Relaxed point defects in ZnGa2S4 (I-4)

Each is one defect in a periodic cell, named by the atoms that it adds and removes. Nearby atoms may have rearranged, and its site needn't be the most stable one. Unless it was free, the lattice is the bulk crystal's, which may come from another functional.

One S vacancy (Ga18S35Zn9), relaxed in r2SCAN:
62
Lattice="0 0 -10.3957 7.967 -7.967 -5.1978 -15.9341 0 10.3957" pbc="T T T"
Ga 2.655 -7.962 -10.382
Zn -0.002 -5.311 -10.382
Ga 2.646 -2.667 -10.418
Zn 0.028 -0.036 -10.388
S 3.945 -6.65 -9.026
S -1.393 -6.63 -9.032
S 1.366 -3.974 -9.032
S -1.355 -1.298 -8.99
Ga -0.01 -7.965 -7.802
Ga 0.036 -2.623 -7.738
S -4.247 -6.666 -6.74
S 1.328 -6.601 -6.552
S 4.02 -4.072 -6.567
S -1.319 -4.023 -6.545
S -3.983 -1.266 -6.544
Zn -2.815 -7.944 -5.364
Ga -5.356 -5.333 -5.271
Zn 2.674 -7.954 -5.198
Ga -0.009 -5.328 -5.2
Zn -7.997 -2.66 -5.176
Zn 2.705 -2.718 -5.214
Zn -2.632 -2.633 -5.201
S -1.38 -6.675 -3.945
S -4.052 -4.008 -3.91
S -6.574 -6.654 -3.848
S 4.07 -6.657 -3.84
S -9.321 -4.038 -3.805
S 1.297 -4.025 -3.849
S -1.274 -1.359 -3.806
S -6.6 -1.331 -3.845
Ga -2.673 -5.324 -2.652
Ga 2.678 -5.335 -2.592
Ga -2.639 -0.026 -2.599
Ga -7.944 -5.383 -2.545
S -1.35 -3.972 -1.356
S -6.676 -3.86 -1.367
S 1.252 -1.454 -1.359
S -9.328 -1.369 -1.382
S -4.029 -6.671 -1.343
S 1.324 -6.69 -1.344
S -11.926 -3.977 -1.332
S -3.967 -1.385 -1.326
S -9.031 -6.727 -1.068
Zn -5.034 -4.932 -0.273
Zn -10.577 -5.352 0.021
Ga -8.009 -2.594 0.024
Ga -2.587 -2.614 0.021
S -12.015 -1.32 1.32
S -9.241 -3.955 1.366
S -3.895 -3.941 1.398
S -6.692 -1.288 1.355
Ga -10.637 -2.631 2.594
Ga -5.337 -2.616 2.617
S -9.254 -6.62 3.833
S -6.688 -4.011 3.812
S -14.552 -1.294 3.921
S -9.334 -1.265 3.882
Ga -10.58 -5.333 5.192
Ga -10.671 -0.005 5.249
Ga -15.57 -0.003 5.602
S -11.976 -1.315 6.571
Ga -13.69 -0.016 7.488
